Relaxed surfaces of BiTlP2S6 (P21)

Miller indices refer to the conventional cell with roughly a = 9.7 Å, b = 7.3 Å, c = 6.5 Å, beta = 91.5°. A slab's termination, or an adsorbate's site, needn't be the most stable one. Unless it was free, the lattice is the bulk crystal's, which may come from another functional.

A (10-1) slab (4 Bi, 8 P, 24 S and 4 Tl atoms), relaxed in r2SCAN+rVV10:
40
Lattice="7.2217 0 0 0 11.7274 0 0 0 24.0471" pbc="T T F"
S 7.177 0.626 7.25
S 3.342 6.303 7.431
S 1.571 9.342 7.469
S 2.139 3.097 7.84
Tl 6.59 6.877 8.17
S 4.944 9.74 8.334
Bi 4.657 0.803 8.375
P 0.827 10.904 8.404
P 2.76 4.892 8.646
S 5.801 3.4 8.693
P 6.38 10.197 9.708
S 2.138 11.704 9.793
P 4.434 4.257 9.974
S 1.361 5.378 10.054
Bi 1.028 2.586 10.247
Tl 2.892 8.297 10.242
S 5.729 0.218 10.66
S 6.939 8.75 10.911
S 5.118 5.84 10.963
S 3.614 2.832 11.217
S 0.003 4.088 12.83
S 1.507 1.08 13.085
S 3.329 9.897 13.136
S 2.118 6.702 13.387
Bi 4.639 4.334 13.8
Tl 6.503 10.351 13.805
S 4.972 1.542 13.993
P 0.823 2.663 14.073
S 5.749 6.944 14.254
P 2.769 8.451 14.339
P 6.371 2.029 15.401
S 2.19 3.52 15.354
P 4.437 7.744 15.643
Bi 1.046 6.118 15.673
S 1.333 8.908 15.714
Tl 2.98 0.043 15.877
S 5.75 3.823 16.207
S 6.953 0.617 16.617
S 5.182 9.306 16.578
S 3.566 6.294 16.797

A (20-1) slab (6 Bi, 12 P, 36 S and 6 Tl atoms), relaxed in r2SCAN+rVV10:
60
Lattice="7.2217 0 0 0 16.174 0 0 0 28.8228" pbc="T T F"
S 3.329 11.417 7.009
Tl 6.362 11.98 7.697
S 2.145 8.587 8.541
P 2.755 10.557 8.664
S 7.18 6.07 8.881
S 5.79 9.187 9.228
S 1.358 11.497 9.82
Bi 4.624 6.562 9.889
S 1.576 3.3 10.099
P 4.43 10.445 10.14
P 0.847 5.094 10.444
S 5.114 12.272 10.505
S 4.955 3.976 10.783
Bi 1.007 8.993 10.94
S 3.364 0.406 11.149
S 2.15 6.323 11.478
Tl 6.558 1.185 11.695
S 3.619 9.517 11.792
P 6.4 4.882 11.917
S 5.732 6.847 12.209
S 2.16 13.723 12.649
P 2.797 15.681 12.787
S 0.019 11.16 12.916
Tl 2.882 3.261 13.069
S 5.835 14.338 13.324
S 6.943 3.933 13.547
Bi 4.613 11.695 13.775
S 1.393 0.464 13.935
S 1.531 8.419 14.191
P 4.47 15.559 14.26
S 5.141 1.217 14.632
P 0.859 10.251 14.562
S 5.003 9.172 14.887
Bi 1.002 14.115 15.047
S 3.333 5.703 15.276
S 2.224 11.472 15.499
Tl 6.493 6.375 15.754
S 3.63 14.65 15.906
P 6.408 10.128 16.036
S 5.77 12.086 16.174
S 2.121 2.788 16.614
P 2.789 4.753 16.906
S 0.008 0.119 17.031
Tl 2.947 8.451 17.127
S 5.761 3.313 17.345
S 6.974 9.23 17.674
Bi 4.618 0.642 17.883
S 1.344 5.66 18.04
S 1.503 13.538 18.318
P 4.458 4.542 18.379
S 5.187 6.335 18.724
P 0.819 15.364 18.683
Bi 1.013 3.073 18.934
S 4.969 14.312 19.003
S 2.179 0.449 19.595
S 3.569 3.566 19.942
P 6.366 15.253 20.159
S 5.755 1.049 20.282
Tl 2.751 13.83 21.126
S 6.94 14.393 21.814

A (10-1) slab (6 Bi, 12 P, 36 S and 6 Tl atoms), relaxed in r2SCAN+rVV10 with the first 24 atoms held:
60
Lattice="7.2217 0 0 0 11.7274 0 0 0 29.6093" pbc="T T F"
S 5.098 5.799 11.087
S 3.611 2.821 11.255
S 0 4.099 12.792
S 1.487 1.121 12.96
S 3.3 9.8 13.14
S 2.169 6.551 13.473
Bi 4.593 4.322 13.682
Tl 6.551 10.359 13.661
S 4.976 1.591 13.908
P 0.841 2.685 14.011
S 5.822 6.908 14.315
P 2.759 8.317 14.316
P 6.37 2.063 15.294
S 2.211 3.472 15.295
P 4.452 7.696 15.598
S 1.365 8.79 15.701
Tl 2.94 0.021 15.948
Bi 0.982 6.059 15.927
S 5.78 3.83 16.136
S 6.911 0.58 16.469
S 5.098 9.259 16.649
S 3.611 6.281 16.817
S 0 7.56 18.354
S 1.487 4.581 18.522
S 7.174 0.642 7.239
S 1.563 9.348 7.442
S 3.384 6.309 7.471
S 2.172 3.101 7.86
Tl 6.624 6.898 8.16
S 4.931 9.752 8.309
Bi 4.652 0.813 8.355
P 0.826 10.911 8.382
S 5.81 3.411 8.736
P 2.775 4.892 8.669
P 6.371 10.203 9.675
S 2.137 11.7 9.775
P 4.436 4.251 10.017
S 1.371 5.384 10.065
Bi 1.014 2.59 10.291
Tl 2.893 8.279 10.295
S 5.724 0.217 10.642
S 6.925 8.741 10.872
S 3.315 1.639 18.738
S 2.113 10.163 18.968
Tl 6.504 2.102 19.314
Bi 4.625 7.79 19.319
S 4.981 4.996 19.545
P 0.825 6.129 19.592
S 5.748 10.407 19.834
P 2.76 0.178 19.934
P 6.386 5.489 20.941
S 2.199 6.97 20.873
P 4.437 11.197 21.228
S 1.32 0.629 21.301
Bi 1.041 9.567 21.254
Tl 3.013 3.483 21.45
S 5.783 7.28 21.749
S 6.995 4.072 22.139
S 5.174 1.032 22.167
S 3.564 9.739 22.37
